Relaxed surfaces of NaNb6Ge6Sb6 (Amm2)

Miller indices refer to the conventional cell with roughly a = 3.7 Å, b = 3.7 Å, c = 55.2 Å. A slab's termination, or an adsorbate's site, needn't be the most stable one. Unless it was free, the lattice is the bulk crystal's, which may come from another functional.

A (001) slab (12 Ge, 2 Na, 12 Nb and 12 Sb atoms), relaxed in r2SCAN+rVV10 with the first 28 atoms held:
38
Lattice="5.2315 0 0 -0.0012 5.2315 0 0 0 42.5922" pbc="T T F"
Ge 1.308 1.308 12.848
Ge 3.923 1.308 12.848
Ge 1.307 3.924 12.848
Ge 3.923 3.924 12.848
Nb 2.616 0 14.886
Nb -0.001 2.616 14.886
Sb 0 0 16.045
Sb 2.615 2.616 16.045
Sb 2.616 0 17.899
Sb -0.001 2.616 17.899
Nb 0 0 19.082
Nb 2.615 2.616 19.082
Ge 1.308 1.308 21.102
Ge 3.923 1.308 21.102
Ge 1.307 3.924 21.102
Ge 3.923 3.924 21.102
Nb 2.616 0 23.123
Nb -0.001 2.616 23.123
Sb 0 0 24.304
Sb 2.615 2.616 24.304
Sb 2.616 0 26.158
Sb -0.001 2.616 26.158
Nb 0 0 27.319
Nb 2.615 2.616 27.319
Ge 1.308 1.308 29.354
Ge 3.923 1.308 29.353
Ge 1.307 3.924 29.353
Ge 3.923 3.924 29.354
Na 0 0 7.669
Sb 2.616 0 9.537
Sb -0.001 2.616 9.537
Nb 2.615 2.616 10.849
Nb 0 0 10.878
Nb 5.219 2.628 31.342
Nb 2.626 5.22 31.342
Sb 0.03 0.03 32.631
Sb 2.585 2.585 32.631
Na 3.923 3.924 34.906

A (117) slab (30 Ge, 5 Na, 30 Nb and 30 Sb atoms), relaxed in r2SCAN+rVV10 with the first 26 atoms held:
95
Lattice="5.2315 0 0 1.31 29.2423 0 0 0 26.1652" pbc="T T F"
Nb 1.306 27.803 11.12
Nb 2.613 7.182 11.208
Nb 5.229 15.824 11.302
Nb 2.612 2.378 12.379
Nb 5.229 11.02 12.473
Na 3.922 23.702 12.522
Nb 2.613 19.646 12.562
Sb 5.228 3.479 12.741
Sb 2.613 12.142 12.843
Ge 1.304 0.033 12.983
Ge 3.92 0.034 12.983
Sb 5.229 20.859 12.962
Ge 1.305 8.692 13.083
Ge 3.92 8.691 13.083
Ge 1.305 17.347 13.182
Ge 3.921 17.346 13.181
Sb 1.306 25.728 13.19
Sb 2.612 5.24 13.322
Sb 5.229 13.903 13.423
Nb 3.922 26.984 13.604
Nb 5.228 6.363 13.692
Nb 2.613 15.005 13.787
Nb 5.227 1.559 14.863
Nb 2.612 10.201 14.957
Nb 5.229 18.827 15.047
Na 1.305 22.883 15.007
Sb 5.201 22.034 7.542
Nb 2.613 3.93 7.625
Sb 5.228 4.984 7.591
Na 3.956 25.21 7.55
Nb 5.226 12.569 7.718
Sb 2.61 13.605 7.688
Ge 1.303 1.666 7.951
Ge 3.923 1.666 7.951
Ge 1.316 10.307 8.01
Ge 3.907 10.307 8.011
Nb 2.588 21.217 8.014
Ge 1.275 18.919 8.102
Ge 3.921 18.924 8.103
Sb 1.31 27.519 8.236
Sb 2.612 6.952 8.258
Sb 5.222 15.586 8.362
Nb 5.228 7.949 8.769
Nb 3.924 28.6 8.77
Nb 2.604 16.581 8.87
Nb 5.229 3.2 9.937
Na 1.243 24.478 9.9
Nb 2.612 11.834 10.028
Nb 5.21 20.449 10.129
Sb 2.613 4.343 10.285
Sb 5.228 12.982 10.384
Ge 1.308 0.894 10.487
Ge 3.918 0.895 10.487
Ge 1.297 9.516 10.546
Ge 3.927 9.516 10.546
Ge 1.302 18.155 10.646
Ge 3.909 18.151 10.647
Sb 2.585 21.705 10.639
Sb 3.922 26.512 10.724
Sb 5.228 6.038 10.816
Sb 2.612 14.677 10.916
Sb 2.612 2.712 15.244
Sb 5.228 11.345 15.346
Sb 2.625 20.083 15.441
Sb 3.923 24.87 15.52
Ge 2.623 28.48 15.514
Ge 5.221 28.481 15.514
Ge 1.297 7.868 15.619
Ge 3.927 7.868 15.619
Ge 1.309 16.48 15.67
Ge 3.917 16.479 15.67
Sb 5.228 4.403 15.783
Sb 2.613 13.039 15.884
Nb 1.306 26.203 16.033
Nb 2.613 5.552 16.137
Nb 5.229 14.182 16.227
Nb 2.613 0.824 17.291
Nb 5.229 9.435 17.396
Nb 2.619 18.019 17.383
Sb 5.228 1.808 17.801
Sb 2.614 10.43 17.909
Na 3.704 21.967 17.949
Sb 5.233 18.9 17.961
Nb 3.928 25.448 18.138
Ge 2.595 27.735 18.059
Ge 5.253 27.738 18.055
Ge 1.317 7.081 18.154
Ge 3.908 7.081 18.156
Ge 1.305 15.703 18.213
Ge 3.931 15.707 18.215
Nb 5.229 4.82 18.45
Sb 2.613 3.785 18.482
Nb 2.616 13.449 18.548
Sb 5.232 12.379 18.563
Sb 1.313 24.668 18.627

A (019) slab (24 Ge, 4 Na, 24 Nb and 24 Sb atoms), relaxed in r2SCAN+rVV10 with the first 32 atoms held:
76
Lattice="3.6997 0 0 0 32.3781 0 0 0 28.0638" pbc="T T F"
Nb 1.85 3.872 11.63
Sb 0 25.32 11.713
Ge 0 29.017 11.653
Sb 1.85 10.356 12.056
Ge 1.85 6.571 12.169
Nb 0 31.701 12.201
Na 0 13.137 12.546
Ge 0 20.038 12.722
Nb 1.85 27.284 12.692
Sb 0 16.285 12.816
Sb 1.85 1.287 13.179
Ge 1.85 29.968 13.24
Nb 0 22.734 13.263
Nb 1.85 18.331 13.745
Sb 0 3.829 13.813
Ge 0 7.522 13.755
Nb 0 10.172 14.323
Ge 1.85 20.989 14.308
Sb 1.85 24.68 14.252
Nb 1.85 5.774 14.803
Ge 0 30.918 14.826
Sb 0 27.221 14.886
Sb 1.85 12.258 15.229
Ge 1.85 8.472 15.342
Nb 0 1.224 15.374
Na 0 15.038 15.719
Ge 0 21.939 15.895
Nb 1.85 29.185 15.865
Sb 0 18.186 15.988
Sb 1.85 3.189 16.352
Nb 0 24.636 16.435
Ge 1.85 31.869 16.412
Ge 0 3.778 7.363
Sb 0 32.29 7.453
Nb 0 6.375 8.166
Ge 0 27.167 8.4
Nb 1.85 1.945 8.478
Sb 0 23.344 8.535
Sb 1.85 8.437 8.866
Ge 1.85 4.614 8.954
Nb 0 29.811 9.114
Na 0 11.358 9.324
Ge 0 18.203 9.491
Sb 0 14.543 9.6
Nb 1.85 25.373 9.56
Sb 1.85 31.763 9.948
Ge 1.85 28.042 9.991
Nb 0 20.842 10.186
Sb 0 1.913 10.623
Ge 0 5.602 10.616
Nb 1.85 16.446 10.658
Sb 1.85 22.8 11.01
Nb 0 8.288 11.138
Ge 1.85 19.102 11.077
Nb 1.85 20.215 16.938
Ge 0 9.408 16.99
Sb 0 5.711 17.054
Nb 0 12.069 17.406
Sb 1.85 26.596 17.442
Ge 1.85 22.907 17.455
Nb 1.85 7.67 17.88
Ge 0 0.468 18.075
Sb 0 29.126 18.117
Sb 1.85 14.018 18.397
Nb 0 3.137 18.505
Ge 1.85 10.312 18.573
Na 0 16.66 18.839
Nb 1.85 31.078 18.952
Ge 0 23.9 19.112
Sb 0 20.099 19.205
Sb 1.85 5.166 19.53
Nb 0 26.569 19.586
Ge 1.85 1.344 19.665
Nb 1.85 22.144 19.913
Sb 1.85 28.599 20.613
Ge 1.85 24.741 20.7

A (108) slab (24 Ge, 4 Na, 24 Nb and 24 Sb atoms), relaxed in r2SCAN+rVV10 with the first 29 atoms held:
76
Lattice="3.6988 0 0 1.8494 31.469 0 0 0 27.7384" pbc="T T F"
Nb 1.849 31.218 11.505
Nb 1.849 4.166 11.762
Sb 3.699 24.167 11.94
Ge 3.699 20.413 12.036
Nb 3.699 8.739 12.103
Ge 1.849 1.498 12.437
Nb 1.849 13.175 12.371
Sb 3.699 29.18 12.515
Nb 3.699 17.748 12.711
Nb 1.849 22.17 12.972
Ge 1.849 10.522 13.053
Na 1.849 26.428 13.144
Sb 1.849 6.826 13.18
Ge 1.849 19.544 13.668
Sb 1.849 15.854 13.798
Sb 3.699 4.319 13.94
Ge 3.699 0.628 14.069
Sb 3.699 13.348 14.559
Ge 3.699 9.652 14.686
Nb 1.849 29.478 14.77
Nb 1.849 2.426 15.027
Sb 3.699 22.427 15.205
Ge 3.699 18.674 15.301
Nb 3.699 6.999 15.368
Nb 1.849 11.436 15.636
Ge 3.699 31.227 15.702
Sb 3.699 27.441 15.78
Nb 3.699 16.008 15.977
Nb 1.849 20.43 16.237
Sb 3.699 7.923 7.384
Ge 3.699 4.074 7.495
Sb 3.699 16.897 8.008
Ge 3.699 13.071 8.062
Nb 3.699 1.527 8.405
Nb 1.849 5.951 8.515
Ge 3.699 22.017 8.691
Nb 3.699 10.474 8.915
Sb 3.699 25.724 8.86
Ge 1.849 3.313 9.127
Nb 1.849 14.923 9.129
Sb 3.699 31.013 9.246
Na 1.849 28.234 9.444
Nb 3.699 19.457 9.547
Ge 1.849 12.283 9.701
Nb 1.849 23.837 9.806
Sb 1.849 8.57 9.858
Ge 1.849 21.231 10.347
Sb 1.849 17.547 10.47
Sb 3.699 6.077 10.659
Ge 3.699 2.395 10.832
Sb 3.699 15.071 11.27
Ge 3.699 11.398 11.404
Ge 1.849 8.776 16.335
Na 1.849 24.756 16.324
Sb 1.849 5.097 16.468
Ge 1.849 17.781 16.909
Sb 1.849 14.098 17.082
Sb 3.699 2.608 17.272
Ge 1.849 30.381 17.395
Sb 3.699 11.604 17.882
Nb 1.849 27.75 17.945
Ge 3.699 7.887 18.04
Nb 1.849 0.693 18.197
Sb 3.699 20.663 18.513
Nb 3.699 5.244 18.609
Ge 3.699 16.865 18.613
Nb 1.849 9.699 18.823
Sb 3.699 25.855 19.015
Ge 3.699 29.565 19.026
Nb 3.699 14.225 19.227
Nb 1.849 18.648 19.334
Na 1.849 23.252 19.435
Sb 1.849 3.264 19.729
Ge 1.849 7.095 19.676
Ge 1.849 16.106 20.246
Sb 1.849 12.252 20.354

A (001) slab (6 Ge, 1 Na, 6 Nb and 6 Sb atoms), relaxed in r2SCAN+rVV10 with the first 12 atoms held:
19
Lattice="3.6997 0 0 0 3.6988 0 0 0 40.0304" pbc="T T F"
Ge 1.85 0 12.848
Ge 0 1.849 12.848
Nb 1.85 1.849 14.886
Sb 0 0 16.045
Sb 1.85 1.849 17.899
Nb 0 0 19.082
Ge 1.85 0 21.102
Ge 0 1.849 21.102
Nb 1.85 1.849 23.123
Sb 0 0 24.304
Sb 1.85 1.849 26.158
Nb 0 0 27.319
Na 0 0 7.577
Sb 1.85 1.849 9.53
Nb 0 0 10.871
Ge 1.85 0 29.353
Ge 0 1.849 29.353
Nb 1.85 1.849 31.354
Sb 0 0 32.591

A (1 1 11) slab (30 Ge, 5 Na, 30 Nb and 30 Sb atoms), relaxed in r2SCAN+rVV10 with the first 40 atoms held:
95
Lattice="5.2315 0 0 1.3112 31.2773 0 0 0 27.7575" pbc="T T F"
Ge 1.305 5.72 11.565
Ge 3.92 5.72 11.565
Nb 5.228 3.324 11.798
Sb 2.613 9.165 11.877
Sb 3.922 23.725 12.055
Nb 1.307 29.673 12.19
Ge 2.615 27.262 12.414
Ge 5.23 27.261 12.414
Sb 5.229 10.811 12.73
Nb 1.306 24.9 12.664
Sb 3.923 30.702 12.723
Nb 2.613 16.618 12.792
Ge 1.305 14.25 13.038
Ge 3.921 14.249 13.038
Nb 2.613 11.841 13.264
Sb 5.229 17.752 13.38
Na 3.922 20.628 13.397
Sb 5.227 1.071 13.576
Nb 2.612 6.912 13.656
Ge 1.304 4.516 13.888
Ge 3.92 4.516 13.888
Nb 2.612 2.121 14.12
Sb 5.228 7.961 14.2
Sb 1.306 22.522 14.378
Nb 3.922 28.469 14.513
Ge 2.614 26.058 14.737
Ge 5.23 26.059 14.737
Nb 3.922 23.697 14.986
Sb 1.306 29.499 15.046
Sb 2.612 9.607 15.052
Nb 5.229 15.415 15.115
Ge 1.305 13.046 15.361
Ge 3.92 13.046 15.361
Nb 5.228 10.638 15.586
Sb 2.613 16.549 15.702
Na 1.305 19.425 15.719
Sb 3.922 31.145 15.899
Nb 5.227 5.709 15.979
Ge 1.303 3.313 16.211
Ge 3.919 3.313 16.211
Sb 3.923 26.556 7.436
Nb 5.228 0.687 7.739
Ge 2.62 29.681 7.714
Ge 5.226 29.681 7.714
Sb 2.612 1.746 7.896
Nb 1.308 27.26 8.179
Na 3.915 23.439 8.441
Sb 5.228 3.576 8.853
Ge 1.295 6.903 9.165
Ge 3.929 6.903 9.165
Nb 2.612 9.184 9.194
Sb 5.228 10.218 9.345
Nb 2.612 4.471 9.536
Sb 1.305 24.838 9.752
Nb 3.923 30.87 9.915
Ge 2.611 28.513 10.101
Ge 5.235 28.513 10.101
Sb 2.612 12.076 10.336
Nb 3.922 26.1 10.317
Sb 5.228 0.668 10.431
Sb 2.602 18.524 10.383
Ge 1.318 15.375 10.599
Ge 3.901 15.371 10.595
Nb 5.222 17.657 10.725
Nb 5.227 12.977 11.004
Na 1.356 21.628 11.081
Sb 2.612 2.251 11.236
Nb 5.228 8.103 11.383
Nb 5.227 0.929 16.394
Sb 2.612 6.782 16.539
Nb 1.307 27.334 16.775
Nb 1.31 22.661 17.046
Ge 2.627 24.936 17.169
Ge 5.222 24.934 17.169
Sb 5.228 8.363 17.344
Sb 3.928 21.717 17.372
Sb 3.923 28.235 17.442
Nb 2.615 14.217 17.456
Ge 1.302 11.799 17.672
Ge 3.924 11.798 17.673
Nb 2.613 9.44 17.864
Sb 5.241 15.443 18.045
Na 3.854 18.323 18.066
Nb 2.611 4.563 18.24
Sb 1.307 30.092 18.434
Ge 1.295 2.131 18.611
Ge 3.928 2.131 18.611
Nb 3.922 31.125 18.583
Sb 5.227 5.462 18.928
Nb 5.229 13.078 19.586
Sb 2.612 7.271 19.87
Nb 5.227 8.35 20.037
Ge 1.32 10.627 20.074
Ge 3.904 10.627 20.075
Sb 2.614 13.624 20.353

A (115) slab (30 Ge, 5 Na, 30 Nb and 30 Sb atoms), relaxed in r2SCAN+rVV10 with the first 35 atoms held:
95
Lattice="5.2315 0 0 -1.3064 28.5317 0 0 0 27.6797" pbc="T T F"
Nb -0.001 6.874 11.67
Sb 2.616 18.446 11.707
Ge 1.308 13.225 11.821
Ge 3.923 13.225 11.821
Sb 2.615 8.002 11.935
Nb 0 19.575 11.973
Sb -0.001 9.807 12.36
Ge 1.307 4.591 12.476
Ge 3.923 4.591 12.476
Na 3.924 27.529 12.502
Nb 2.615 10.958 12.631
Nb 2.616 23.493 12.895
Sb 2.615 1.074 12.991
Sb 0 24.736 13.188
Nb -0.001 2.362 13.294
Nb -0.001 14.892 13.557
Ge 1.308 21.256 13.712
Ge 3.923 21.256 13.712
Sb 2.615 16.042 13.828
Nb 2.615 6.274 14.216
Sb -0.001 17.846 14.253
Ge 1.307 12.625 14.367
Ge 3.923 12.625 14.367
Sb -0.001 7.403 14.481
Nb 2.615 18.976 14.519
Sb 2.615 9.208 14.906
Ge 1.306 3.991 15.022
Ge 3.922 3.992 15.022
Na 1.308 26.93 15.048
Nb -0.001 10.359 15.177
Nb -0.001 22.893 15.442
Sb -0.002 0.474 15.537
Sb 2.615 24.136 15.734
Nb 2.614 1.762 15.841
Nb 2.615 14.292 16.104
Na 0.056 0.067 7.287
Sb -0.026 25.454 7.684
Sb 2.62 2.627 7.783
Nb 2.592 24.67 8.23
Ge 1.278 22.386 8.514
Ge 3.922 22.391 8.514
Nb 0.004 3.305 8.6
Sb 2.613 17.045 8.572
Nb -0.002 16.019 8.695
Sb -0.007 19.089 9.065
Sb 0 8.565 9.241
Ge 1.315 13.797 9.213
Ge 3.914 13.797 9.213
Nb 2.616 7.446 9.293
Nb 2.607 20.124 9.481
Sb 2.615 10.488 9.706
Na 1.238 28.031 9.745
Ge 1.31 5.209 9.837
Ge 3.924 5.208 9.838
Nb 0 11.528 10.157
Nb -0.019 24.085 10.401
Sb -0.001 1.477 10.57
Nb 2.618 2.913 10.793
Sb 2.587 25.379 10.804
Nb 2.615 15.498 11.066
Ge 1.304 21.845 11.114
Ge 3.912 21.842 11.116
Sb -0.001 16.672 11.311
Ge 1.311 20.605 16.269
Ge 3.921 20.605 16.269
Sb -0.001 15.462 16.391
Nb -0.001 5.721 16.744
Sb 2.616 17.196 16.78
Ge 1.3 12.027 16.972
Ge 3.929 12.027 16.972
Nb 0 18.363 17.022
Sb 2.614 6.863 17.069
Sb -0.001 8.601 17.429
Ge 1.314 3.477 17.536
Ge 3.913 3.478 17.536
Nb 2.615 9.769 17.684
Nb 2.622 22.275 17.856
Na 3.79 26.239 17.984
Nb -0.003 1.305 18.247
Sb 0.005 23.215 18.343
Sb 2.612 0.312 18.449
Nb 0 13.74 18.604
Ge 1.309 20.045 18.869
Ge 3.934 20.048 18.873
Sb 2.615 14.776 19.028
Nb 2.614 5.104 19.243
Nb 2.619 17.83 19.401
Sb 0.003 16.766 19.504
Ge 1.321 11.462 19.574
Ge 3.909 11.462 19.574
Sb -0.002 6.11 19.66
Nb -0.001 9.232 20.042
Ge 1.305 2.85 20.06
Ge 3.92 2.849 20.06
Sb 2.614 8.261 20.209

A (115) slab (30 Ge, 5 Na, 30 Nb and 30 Sb atoms), relaxed in r2SCAN+rVV10 with the first 38 atoms held:
95
Lattice="5.2315 0 0 -1.3064 28.5317 0 0 0 27.2876" pbc="T T F"
Sb -0.003 7.409 11.305
Ge 1.305 2.193 11.42
Ge 3.92 2.192 11.42
Na 3.922 25.131 11.447
Nb 2.613 8.56 11.576
Nb 2.613 21.095 11.84
Sb 1.306 27.208 11.936
Sb -0.002 22.338 12.133
Nb 3.922 28.495 12.239
Nb -0.003 12.494 12.502
Ge 1.305 18.858 12.657
Ge 3.921 18.858 12.657
Sb 2.613 13.644 12.773
Nb 2.612 3.876 13.16
Sb -0.003 15.448 13.198
Ge 1.305 10.227 13.312
Ge 3.92 10.227 13.312
Sb -0.004 5.005 13.426
Nb 2.613 16.578 13.464
Sb 2.612 6.81 13.851
Ge 1.304 1.593 13.966
Ge 3.92 1.593 13.967
Na 1.305 24.532 13.993
Nb -0.004 7.961 14.122
Nb -0.003 20.495 14.386
Sb 3.921 26.608 14.482
Sb 2.613 21.738 14.679
Nb 1.305 27.896 14.785
Nb 2.612 11.894 15.048
Ge 1.305 18.258 15.203
Ge 3.92 18.259 15.203
Sb -0.004 13.044 15.319
Nb -0.004 3.277 15.707
Sb 2.612 14.848 15.744
Ge 1.304 9.627 15.858
Ge 3.92 9.627 15.858
Sb 2.612 4.405 15.972
Nb -0.004 15.978 16.01
Sb 2.612 14.593 7.471
Nb -0.004 13.618 7.639
Ge 1.303 20.001 7.608
Ge 3.924 19.99 7.604
Sb -0.006 16.75 8.018
Ge 1.318 11.388 8.105
Ge 3.906 11.388 8.105
Sb -0.002 6.053 8.18
Nb 2.613 5.003 8.296
Nb 2.61 17.751 8.438
Sb 2.613 8.07 8.657
Ge 1.306 2.779 8.827
Ge 3.922 2.779 8.827
Na 1.367 25.674 8.883
Nb -0.003 9.109 9.078
Sb 2.606 22.558 9.231
Nb -0.007 21.557 9.414
Sb 3.928 27.944 9.385
Nb 2.615 0.552 9.81
Nb 2.612 13.083 9.996
Ge 1.308 19.383 10.138
Ge 3.912 19.382 10.137
Sb -0.004 14.252 10.25
Sb 2.611 15.99 10.609
Nb -0.003 4.471 10.667
Ge 1.298 10.826 10.707
Ge 3.927 10.826 10.707
Sb 2.613 5.649 10.908
Nb -0.005 17.135 10.937
Sb -0.004 6.18 16.371
Ge 1.308 1.014 16.561
Ge 3.907 1.017 16.56
Nb 2.612 7.355 16.614
Na 3.785 23.98 16.665
Nb 2.627 19.927 16.888
Sb 1.279 25.956 16.864
Sb 0.031 21.313 17.125
Nb 3.908 27.327 17.269
Nb -0.004 11.324 17.522
Ge 1.306 17.634 17.83
Ge 3.924 17.63 17.829
Sb 2.612 12.361 17.974
Nb 2.609 2.744 18.198
Sb -0.003 14.28 18.438
Nb 2.614 15.396 18.399
Ge 1.312 9.058 18.466
Ge 3.911 9.058 18.466
Sb -0.006 3.77 18.613
Nb -0.004 6.837 18.987
Sb 2.611 5.813 19.113
Nb -0.003 19.517 19.112
Ge 1.281 0.484 19.159
Ge 3.935 0.488 19.158
Nb 1.31 26.738 19.426
Na 1.103 23.205 19.688
Sb 2.605 19.987 19.918
Sb 3.924 25.991 19.98
